Relaxed surfaces of Hf2ScSb (I-4)

Miller indices refer to the conventional cell with roughly a = 11.3 Å, c = 5.7 Å. A slab's termination, or an adsorbate's site, needn't be the most stable one. Unless it was free, the lattice is the bulk crystal's, which may come from another functional.

A (110) slab (16 Hf, 8 Sb and 8 Sc atoms), relaxed in RPBE:
32
Lattice="5.7738 0 0 2.8869 8.0619 0 0 0 29.5069" pbc="T T F"
Sc 5.882 2.544 7.844
Sb 3 2.155 7.863
Hf 4.382 7.839 8.007
Sc 2.878 5.077 8.196
Sb 5.756 5.386 8.433
Hf 7.482 7.924 9.275
Hf 4.346 3.233 10.435
Hf 1.125 1.507 10.597
Hf 4.062 6.529 10.838
Hf 7.241 4.828 10.953
Hf 4.569 0.126 12.263
Sb 2.75 2.638 12.811
Sc 5.639 3.038 13.314
Sb 5.86 5.962 13.365
Sc 2.962 5.454 13.76
Hf 1.353 0.258 13.958
Hf 7.127 7.804 15.549
Sc 2.962 2.608 15.747
Sb 5.86 2.1 16.142
Sc 5.639 5.024 16.193
Sb 2.75 5.423 16.696
Hf 4.569 7.936 17.243
Hf 1.467 3.233 18.554
Hf 4.062 1.532 18.669
Hf 6.899 6.555 18.909
Hf 4.346 4.829 19.072
Hf 1.708 0.137 20.232
Sb 5.756 2.676 21.074
Sc 2.878 2.985 21.311
Hf 4.382 0.223 21.5
Sb 3 5.907 21.644
Sc 5.882 5.517 21.663

A (110) slab with H added as an adsorbate (1 H, 32 Hf, 16 Sb and 16 Sc atoms), relaxed in RPBE with the first 32 atoms held:
65
Lattice="2.8869 8.0619 0 -11.5477 0 0 0 0 29.5069" pbc="T T F"
Sb -8.548 2.155 6.613
Sb -2.774 2.155 6.613
Sc -5.666 2.544 6.594
Sc 0.108 2.544 6.594
Hf -7.166 7.839 6.757
Hf -1.392 7.839 6.757
Sc -8.67 5.077 6.946
Sc -2.896 5.077 6.946
Sb -5.792 5.386 7.183
Sb -0.018 5.386 7.183
Hf -4.066 7.924 8.025
Hf 1.708 7.924 8.025
Hf -7.202 3.233 9.185
Hf -1.428 3.233 9.185
Hf -10.422 1.507 9.347
Hf -4.649 1.507 9.347
Hf -7.485 6.529 9.588
Hf -1.711 6.529 9.588
Hf -4.307 4.828 9.703
Hf 1.467 4.828 9.703
Hf -6.978 0.126 11.013
Hf -1.204 0.126 11.013
Sb -8.797 2.638 11.561
Sb -3.024 2.638 11.561
Sc -5.909 3.038 12.064
Sc -0.135 3.038 12.064
Sb -5.687 5.962 12.115
Sb 0.087 5.962 12.115
Sc -8.586 5.454 12.51
Sc -2.812 5.454 12.51
Hf -10.194 0.258 12.708
Hf -4.421 0.258 12.708
Hf -4.415 7.803 14.31
Hf 1.369 7.808 14.31
Sc -8.581 2.591 14.465
Sc -2.799 2.583 14.473
Sb -5.639 2.118 14.866
Sb 0.134 2.126 14.883
Sc -5.912 5.031 14.973
Sc -0.139 5.039 14.966
Sb -8.75 5.335 15.408
Sb -2.978 5.333 15.399
Hf -7.088 7.978 16.281
Hf -1.303 7.992 16.28
Hf -7.434 1.709 17.202
Hf -1.655 1.663 17.23
Hf -4.61 6.505 17.368
Hf 1.157 6.528 17.362
Hf -10.207 3.149 17.686
Hf -4.457 3.178 17.682
Hf -7.246 5.109 17.974
Hf -1.48 5.154 17.964
Hf -5.854 0.155 19.149
Hf -0.082 0.117 19.186
Hf -8.801 0.088 19.346
Hf -3.042 0.08 19.4
Sc -1.582 2.97 20.146
Sc -7.351 2.854 20.181
Sc 1.316 5.247 20.188
Sc -4.466 5.277 20.213
H -7.264 0.705 20.576
Sb -10.288 2.33 20.76
Sb -4.434 2.362 20.762
Sb -7.383 5.92 20.909
Sb -1.598 5.935 20.924

A (110) slab (32 Hf, 16 Sb and 16 Sc atoms), relaxed in RPBE with the first 32 atoms held:
64
Lattice="2.8869 8.0619 0 -11.5477 0 0 0 0 29.5069" pbc="T T F"
Sb -8.548 2.155 6.613
Sb -2.774 2.155 6.613
Sc -5.666 2.544 6.594
Sc 0.108 2.544 6.594
Hf -7.166 7.839 6.757
Hf -1.392 7.839 6.757
Sc -8.67 5.077 6.946
Sc -2.896 5.077 6.946
Sb -5.792 5.386 7.183
Sb -0.018 5.386 7.183
Hf -4.066 7.924 8.025
Hf 1.708 7.924 8.025
Hf -7.202 3.233 9.185
Hf -1.428 3.233 9.185
Hf -10.422 1.507 9.347
Hf -4.649 1.507 9.347
Hf -7.485 6.529 9.588
Hf -1.711 6.529 9.588
Hf -4.307 4.828 9.703
Hf 1.467 4.828 9.703
Hf -6.978 0.126 11.013
Hf -1.204 0.126 11.013
Sb -8.797 2.638 11.561
Sb -3.024 2.638 11.561
Sc -5.909 3.038 12.064
Sc -0.135 3.038 12.064
Sb -5.687 5.962 12.115
Sb 0.087 5.962 12.115
Sc -8.586 5.454 12.51
Sc -2.812 5.454 12.51
Hf -10.194 0.258 12.708
Hf -4.421 0.258 12.708
Hf -4.411 7.807 14.306
Hf 1.363 7.807 14.305
Sc -8.579 2.587 14.477
Sc -2.806 2.587 14.477
Sb -5.645 2.123 14.877
Sb 0.129 2.123 14.877
Sc -5.917 5.036 14.966
Sc -0.144 5.035 14.966
Sb -8.759 5.337 15.399
Sb -2.984 5.337 15.399
Hf -7.09 7.988 16.283
Hf -1.316 7.988 16.283
Hf -7.431 1.696 17.237
Hf -1.657 1.695 17.237
Hf -4.627 6.52 17.357
Hf 1.148 6.522 17.356
Hf -10.218 3.174 17.672
Hf -4.445 3.174 17.672
Hf -7.256 5.114 17.956
Hf -1.484 5.117 17.957
Hf -5.854 0.1 19.157
Hf -0.08 0.1 19.158
Hf -8.842 0.101 19.353
Hf -3.067 0.099 19.351
Sc -7.389 2.957 20.159
Sc -1.614 2.955 20.159
Sc -4.489 5.254 20.178
Sc 1.283 5.254 20.179
Sb -10.285 2.32 20.773
Sb -4.512 2.32 20.773
Sb -7.401 5.938 20.91
Sb -1.627 5.939 20.912
